Relaxed point defects in LiNb3O8 (P21/c)

Each is one defect in a periodic cell, named by the atoms that it adds and removes. Nearby atoms may have rearranged, and its site needn't be the most stable one. Unless it was free, the lattice is the bulk crystal's, which may come from another functional.

Nb in place of one Li atom (Li7Nb25O64, charge +4), loosely relaxed in r2SCAN:
96
Lattice="7.4916 -5.0249 0.0025 7.4916 5.0249 0.0025 2.9267 0 14.6363" pbc="T T T"
O 9.977 -0.514 0.612
O 2.439 -0.384 0.572
O 6.206 -2.131 0.675
O 6.113 2.918 0.71
Nb 5.246 1.259 1.043
Nb 8.941 -3.784 1.129
Nb 12.713 1.331 1.071
Li 8.926 1.227 1.163
O 7.226 -4.633 1.406
O 7.049 0.361 1.407
O 3.423 2.086 1.423
O 11.015 2.181 1.376
O 8.558 -2.135 2.253
O 4.738 -0.396 2.269
O 12.307 -0.353 2.278
O 8.581 3.007 2.277
Nb 6.84 -1.212 2.43
Nb 3.068 -1.346 2.55
Nb 10.596 -1.173 2.516
Nb 6.853 3.625 2.484
O 5.84 -2.898 3.109
O 9.543 0.333 3.148
O 2.075 0.405 3.051
O 5.847 2.087 3.153
O 10.621 -2.178 4.089
O 14.345 -0.375 4.12
O 6.844 -0.385 4.162
O 10.635 2.834 4.169
Nb 9.628 -3.808 4.898
Nb 9.597 1.153 4.937
Nb 13.257 1.223 4.892
O 7.97 -2.881 5.026
O 4.099 0.431 5.001
O 11.599 0.431 4.994
Nb 5.769 1.204 4.977
O 7.968 2.132 5.039
O 9.117 4.627 5.789
O 5.597 -2.169 5.865
O 9.108 -0.427 5.862
O 5.607 2.87 5.867
Li 3.735 -1.299 6.159
Li 11.258 -1.278 6.166
Nb 7.369 -1.307 6.278
Nb 7.398 3.76 6.259
O 6.503 0.362 6.643
O 14.007 0.38 6.597
O 10.241 -3.011 6.684
O 10.246 1.985 6.709
O 7.667 -2.044 7.926
O 7.674 3.016 7.915
O 3.896 -0.369 8.016
O 11.401 -0.392 8.034
Nb 10.488 -3.752 8.387
Nb 10.499 1.235 8.403
Li 6.661 1.289 8.525
Li 14.164 1.257 8.514
O 8.782 -4.647 8.748
O 8.776 0.379 8.745
O 12.281 -2.881 8.791
O 12.311 2.143 8.764
O 9.933 -2.149 9.608
O 6.296 -0.474 9.612
O 13.794 -0.478 9.631
O 9.947 2.871 9.598
Nb 4.632 -1.256 9.691
Nb 8.285 -1.177 9.788
Nb 12.126 -1.24 9.752
Nb 8.294 3.832 9.784
O 7.306 -2.858 10.485
O 3.518 0.374 10.461
O 11.057 0.391 10.474
O 7.29 2.164 10.466
O 15.84 -0.354 11.493
O 8.345 -0.342 11.486
O 12.055 2.945 11.54
O 12.086 -2.117 11.57
Nb 11.046 -3.785 12.149
Nb 7.354 1.304 12.121
Nb 14.977 1.34 12.14
Nb 10.971 1.272 12.216
O 5.662 0.398 12.343
O 9.379 -2.961 12.372
O 13.222 0.439 12.388
O 9.315 2.058 12.364
O 6.884 -2.107 13.197
O 14.333 -2.141 13.217
O 10.861 -0.353 13.207
O 3.368 -0.293 13.263
Li 8.998 -1.207 13.442
Nb 5.153 -1.341 13.455
Nb 12.743 -1.106 13.487
Li 8.987 3.814 13.457
O 7.929 0.492 14.044
O 11.719 2.143 13.964
O 11.759 -2.881 14.09
O 15.478 0.5 14.079

Nb in place of one Li atom (Li7Nb25O64, charge +2), loosely relaxed in r2SCAN:
96
Lattice="7.4916 -5.0249 0.0025 7.4916 5.0249 0.0025 2.9267 0 14.6363" pbc="T T T"
O 9.908 -0.554 0.575
O 2.384 -0.411 0.576
O 6.217 2.954 0.644
O 6.165 -2.138 0.719
Nb 5.415 1.287 0.996
Nb 12.721 1.234 1.103
Nb 9.124 -3.591 1.248
Li 8.949 1.219 1.222
O 7.207 -4.578 1.443
O 7.11 0.351 1.447
O 3.605 1.965 1.416
O 11.022 2.17 1.38
O 4.716 -0.37 2.245
O 12.264 -0.384 2.216
O 8.57 3.027 2.293
O 8.425 -2.074 2.418
Nb 10.465 -1.325 2.446
Nb 6.875 3.776 2.432
Nb 3.059 -1.35 2.505
Nb 6.714 -1.236 2.455
O 2.06 0.424 3.075
O 5.863 2.139 3.118
O 5.769 -2.908 3.173
O 9.62 0.408 3.154
O 10.586 -2.194 4.112
O 6.797 -0.368 4.199
O 14.343 -0.361 4.164
O 10.621 2.882 4.167
Nb 9.611 -3.794 4.919
Nb 9.611 1.163 4.868
Nb 5.76 1.272 4.898
O 4.102 0.468 5.003
Nb 13.257 1.222 4.953
O 7.958 2.147 5.042
O 7.955 -2.881 5.073
O 11.594 0.448 5.065
O 9.127 4.63 5.828
O 5.585 -2.154 5.902
O 9.094 -0.403 5.864
O 5.598 2.897 5.879
Li 3.735 -1.284 6.125
Li 11.241 -1.271 6.144
Nb 7.351 -1.227 6.27
Nb 7.406 3.749 6.26
O 6.485 0.414 6.641
O 14.02 0.375 6.645
O 10.238 -3.001 6.712
O 10.241 2.021 6.727
O 7.65 -2.007 7.926
O 7.669 3.009 7.928
O 3.897 -0.376 8.019
O 11.397 -0.386 8.023
Nb 10.494 -3.769 8.396
Nb 10.5 1.259 8.385
Li 6.653 1.297 8.517
Li 14.183 1.271 8.513
O 8.783 -4.643 8.764
O 12.287 -2.878 8.789
O 8.778 0.395 8.751
O 12.315 2.148 8.769
O 9.942 -2.141 9.603
O 6.288 -0.456 9.623
O 13.788 -0.474 9.624
O 9.951 2.884 9.598
Nb 4.633 -1.257 9.719
Nb 12.116 -1.231 9.735
Nb 8.285 -1.185 9.756
Nb 8.284 3.823 9.797
O 7.321 -2.856 10.478
O 3.536 0.385 10.469
O 11.061 0.39 10.474
O 7.295 2.163 10.486
O 8.34 -0.349 11.463
O 15.83 -0.348 11.485
O 12.056 2.928 11.527
O 12.082 -2.123 11.554
Nb 7.361 1.27 12.137
Nb 11.043 -3.789 12.185
Nb 10.98 1.28 12.213
Nb 14.95 1.364 12.162
O 9.327 2.075 12.337
O 9.38 -2.963 12.38
O 5.662 0.39 12.365
O 13.217 0.424 12.364
O 14.337 -2.151 13.212
O 6.863 -2.106 13.18
O 10.847 -0.364 13.181
O 3.34 -0.339 13.22
Nb 12.722 -1.135 13.449
Li 8.967 3.82 13.424
Nb 5.127 -1.314 13.532
Li 9.009 -1.234 13.486
O 8.012 0.485 14
O 11.73 2.112 13.965
O 11.776 -2.917 14.074
O 15.452 0.501 14.053

Nb in place of one Li atom (Li7Nb25O64), loosely relaxed in r2SCAN:
96
Lattice="7.4916 -5.0249 0.0025 7.4916 5.0249 0.0025 2.9267 0 14.6363" pbc="T T T"
O 2.409 -0.397 0.4
O 9.926 -0.54 0.592
O 6.2 2.956 0.639
O 6.154 -2.15 0.721
Nb 5.439 1.274 0.987
Nb 12.658 1.241 1.133
Li 8.988 1.219 1.244
Nb 9.178 -3.752 1.391
O 3.631 1.943 1.443
O 11.03 2.131 1.406
O 7.217 -4.594 1.472
O 7.128 0.358 1.452
O 4.712 -0.356 2.203
O 12.257 -0.412 2.223
O 8.519 3.04 2.227
Nb 2.957 -1.17 2.343
O 8.426 -2.031 2.377
Nb 6.713 -1.258 2.438
Nb 10.444 -1.375 2.486
Nb 6.829 3.785 2.454
O 5.842 2.129 3.125
O 5.777 -2.924 3.174
O 9.613 0.377 3.17
O 2.112 0.498 3.27
O 10.52 2.915 4.094
O 10.588 -2.169 4.185
O 6.777 -0.368 4.206
O 14.348 -0.354 4.194
Nb 9.669 1.316 4.782
Nb 5.759 1.267 4.914
Nb 13.26 1.272 4.983
O 7.916 2.16 5.039
Nb 9.611 -3.746 5.072
O 7.932 -2.847 5.105
O 4.106 0.476 5.08
O 11.601 0.479 5.073
O 5.576 -2.124 5.91
O 9.088 -0.338 5.876
O 5.571 2.914 5.888
O 9.116 4.641 5.908
Li 3.73 -1.268 6.091
Li 11.227 -1.216 6.13
Nb 7.423 -1.157 6.261
Nb 7.375 3.749 6.25
O 6.471 0.44 6.663
O 14.01 0.384 6.667
O 10.242 2.026 6.731
O 10.266 -2.951 6.809
O 7.66 -1.999 7.922
O 7.657 3.007 7.927
O 3.904 -0.388 8.02
O 11.405 -0.406 8.023
Nb 10.489 1.223 8.374
Nb 10.52 -3.79 8.472
Li 6.664 1.28 8.525
Li 14.188 1.277 8.504
O 8.789 -4.646 8.789
O 12.318 -2.885 8.808
O 8.782 0.373 8.765
O 12.313 2.128 8.764
O 9.963 -2.146 9.637
O 6.285 -0.478 9.622
O 13.797 -0.466 9.63
O 9.954 2.868 9.583
Nb 4.63 -1.276 9.71
Nb 8.274 -1.24 9.772
Nb 12.131 -1.242 9.763
Nb 8.284 3.792 9.784
O 7.325 -2.882 10.503
O 3.557 0.374 10.473
O 11.065 0.375 10.465
O 7.3 2.152 10.484
O 8.342 -0.362 11.449
O 12.087 -2.141 11.543
O 15.849 -0.39 11.483
O 12.056 2.882 11.506
Nb 11.034 -3.802 12.245
Nb 10.971 1.216 12.236
Nb 7.363 1.26 12.154
Nb 14.908 1.256 12.187
O 5.68 0.368 12.333
O 9.341 2.057 12.334
O 9.374 -3.001 12.372
O 13.197 0.352 12.361
O 14.346 -2.175 13.227
O 6.907 -2.144 13.173
O 3.328 -0.386 13.19
O 10.812 -0.416 13.188
Nb 5.154 -1.389 13.438
Li 8.966 3.802 13.438
Li 8.968 -1.303 13.499
Nb 12.674 -1.245 13.535
O 11.733 2.051 13.947
O 8.03 0.461 13.986
O 15.443 0.488 14.048
O 11.767 -2.934 14.078

Nb in place of one Li atom (Li7Nb25O64, charge +1, atomic moments summing to 0.9 μB), loosely relaxed in r2SCAN:
96
Lattice="7.4916 -5.0249 0.0025 7.4916 5.0249 0.0025 2.9267 0 14.6363" pbc="T T T"
O 2.431 -0.437 0.362
O 9.96 -0.536 0.615
O 6.189 -2.115 0.695
O 6.109 2.957 0.699
Nb 5.305 1.277 1.037
Nb 12.692 1.317 1.099
Li 8.97 1.241 1.188
Nb 9.088 -3.912 1.341
O 7.2 -4.626 1.448
O 7.073 0.391 1.419
O 11.05 2.151 1.402
O 3.474 2.066 1.473
O 4.707 -0.337 2.238
O 8.511 3.013 2.215
O 8.534 -2.058 2.291
Nb 2.943 -1.146 2.335
O 12.263 -0.353 2.299
Nb 6.827 -1.227 2.415
Nb 6.823 3.705 2.492
Nb 10.538 -1.196 2.57
O 5.84 -2.887 3.141
O 9.56 0.37 3.161
O 5.817 2.122 3.157
O 2 0.526 3.259
O 10.502 2.902 4.084
O 10.605 -2.144 4.163
O 6.821 -0.368 4.175
O 14.349 -0.359 4.183
Nb 9.669 1.364 4.848
Nb 13.275 1.292 4.937
O 11.613 0.492 5.028
Nb 5.777 1.224 4.967
O 7.914 2.156 5.046
Nb 9.639 -3.805 5.06
O 7.965 -2.857 5.11
O 4.101 0.456 5.08
O 5.601 -2.12 5.888
O 9.108 -0.34 5.868
O 5.567 2.895 5.883
O 9.109 4.623 5.93
Li 11.219 -1.213 6.14
Li 3.769 -1.278 6.153
Nb 7.469 -1.207 6.266
Nb 7.35 3.769 6.268
O 6.49 0.407 6.659
O 13.992 0.394 6.654
O 10.253 2.02 6.725
O 10.259 -2.935 6.804
O 7.683 -2.009 7.932
O 7.649 3.004 7.929
O 3.907 -0.377 8.012
O 11.41 -0.409 8.03
Nb 10.501 1.208 8.391
Nb 10.511 -3.768 8.46
Li 6.675 1.274 8.541
Li 14.175 1.278 8.517
O 8.789 -4.648 8.786
O 12.316 -2.886 8.808
O 8.789 0.367 8.776
O 12.309 2.129 8.754
O 9.961 -2.148 9.646
O 6.296 -0.488 9.615
O 13.802 -0.466 9.642
O 9.952 2.86 9.582
Nb 4.628 -1.262 9.687
Nb 12.142 -1.253 9.78
Nb 8.278 -1.231 9.8
Nb 8.293 3.794 9.776
O 7.319 -2.89 10.507
O 3.555 0.365 10.464
O 11.063 0.371 10.464
O 7.301 2.149 10.475
O 12.086 -2.145 11.548
O 8.346 -0.361 11.478
O 15.865 -0.403 11.491
O 12.051 2.87 11.487
Nb 11.026 -3.812 12.232
Nb 10.968 1.207 12.238
Nb 14.912 1.225 12.167
Nb 7.352 1.284 12.151
O 5.687 0.355 12.3
O 9.368 -3.009 12.367
O 13.2 0.34 12.378
O 9.333 2.038 12.355
O 6.924 -2.161 13.17
O 14.343 -2.162 13.221
O 3.339 -0.391 13.187
O 10.817 -0.42 13.205
Nb 5.176 -1.416 13.369
Li 8.946 -1.274 13.449
Li 8.979 3.796 13.464
Nb 12.661 -1.257 13.564
O 11.736 2.054 13.935
O 7.957 0.483 14.028
O 11.773 -2.956 14.057
O 15.461 0.488 14.066

Nb in place of one Li atom (Li7Nb25O64, charge +3, atomic moments summing to 0.9 μB), loosely relaxed in r2SCAN:
96
Lattice="7.4916 -5.0249 0.0025 7.4916 5.0249 0.0025 2.9267 0 14.6363" pbc="T T T"
O 9.947 -0.541 0.61
O 2.416 -0.424 0.575
O 6.198 -2.128 0.686
O 6.14 2.939 0.697
Nb 5.285 1.279 1.04
Nb 12.739 1.305 1.07
Nb 8.996 -3.73 1.167
Li 8.922 1.229 1.181
O 7.186 -4.612 1.419
O 7.056 0.369 1.421
O 11.028 2.171 1.388
O 3.467 2.068 1.45
O 8.525 -2.104 2.329
O 4.734 -0.381 2.269
O 12.278 -0.352 2.278
O 8.585 3.001 2.292
Nb 6.816 -1.215 2.448
Nb 3.078 -1.351 2.532
Nb 10.567 -1.179 2.507
Nb 6.884 3.694 2.457
O 5.816 -2.891 3.137
O 2.077 0.408 3.07
O 5.85 2.127 3.143
O 9.573 0.379 3.153
O 10.607 -2.164 4.096
O 14.346 -0.358 4.144
O 6.837 -0.363 4.176
O 10.636 2.863 4.179
Nb 9.62 -3.796 4.898
Nb 5.767 1.247 4.942
Nb 9.602 1.174 4.932
Nb 13.261 1.229 4.906
O 7.966 -2.869 5.044
O 11.599 0.445 5.026
O 4.104 0.462 5.003
O 7.968 2.15 5.047
O 9.122 4.64 5.812
O 5.594 -2.152 5.879
O 9.102 -0.406 5.861
O 5.604 2.894 5.875
Li 3.737 -1.287 6.139
Li 11.259 -1.264 6.168
Nb 7.353 -1.269 6.278
Nb 7.399 3.777 6.266
O 6.499 0.394 6.64
O 14.012 0.395 6.624
O 10.241 -3.001 6.693
O 10.246 2.006 6.72
O 7.661 -2.023 7.927
O 7.669 3.016 7.919
O 3.898 -0.372 8.014
O 11.399 -0.387 8.029
Nb 10.491 -3.761 8.385
Nb 10.504 1.246 8.404
Li 6.652 1.297 8.521
Li 14.174 1.267 8.518
O 8.782 -4.645 8.754
O 12.283 -2.877 8.787
O 8.779 0.388 8.75
O 12.312 2.147 8.766
O 9.937 -2.147 9.605
O 6.294 -0.464 9.617
O 13.79 -0.474 9.629
O 9.948 2.877 9.601
Nb 4.634 -1.255 9.709
Nb 12.121 -1.236 9.749
Nb 8.287 -1.18 9.778
Nb 8.289 3.828 9.792
O 7.309 -2.858 10.478
O 3.526 0.377 10.459
O 11.057 0.391 10.472
O 7.292 2.164 10.478
O 15.835 -0.355 11.491
O 8.341 -0.348 11.481
O 12.053 2.933 11.53
O 12.082 -2.121 11.56
Nb 7.354 1.287 12.131
Nb 14.953 1.348 12.146
Nb 11.036 -3.789 12.164
Nb 10.973 1.275 12.222
O 9.372 -2.965 12.372
O 5.66 0.394 12.351
O 13.216 0.421 12.381
O 9.316 2.062 12.361
O 6.871 -2.116 13.187
O 14.328 -2.148 13.219
O 10.85 -0.363 13.196
O 3.35 -0.322 13.236
Li 8.976 3.809 13.446
Nb 5.142 -1.326 13.492
Li 9.007 -1.21 13.466
Nb 12.725 -1.133 13.481
O 7.946 0.494 14.039
O 11.723 2.12 13.96
O 11.753 -2.905 14.061
O 15.463 0.498 14.068
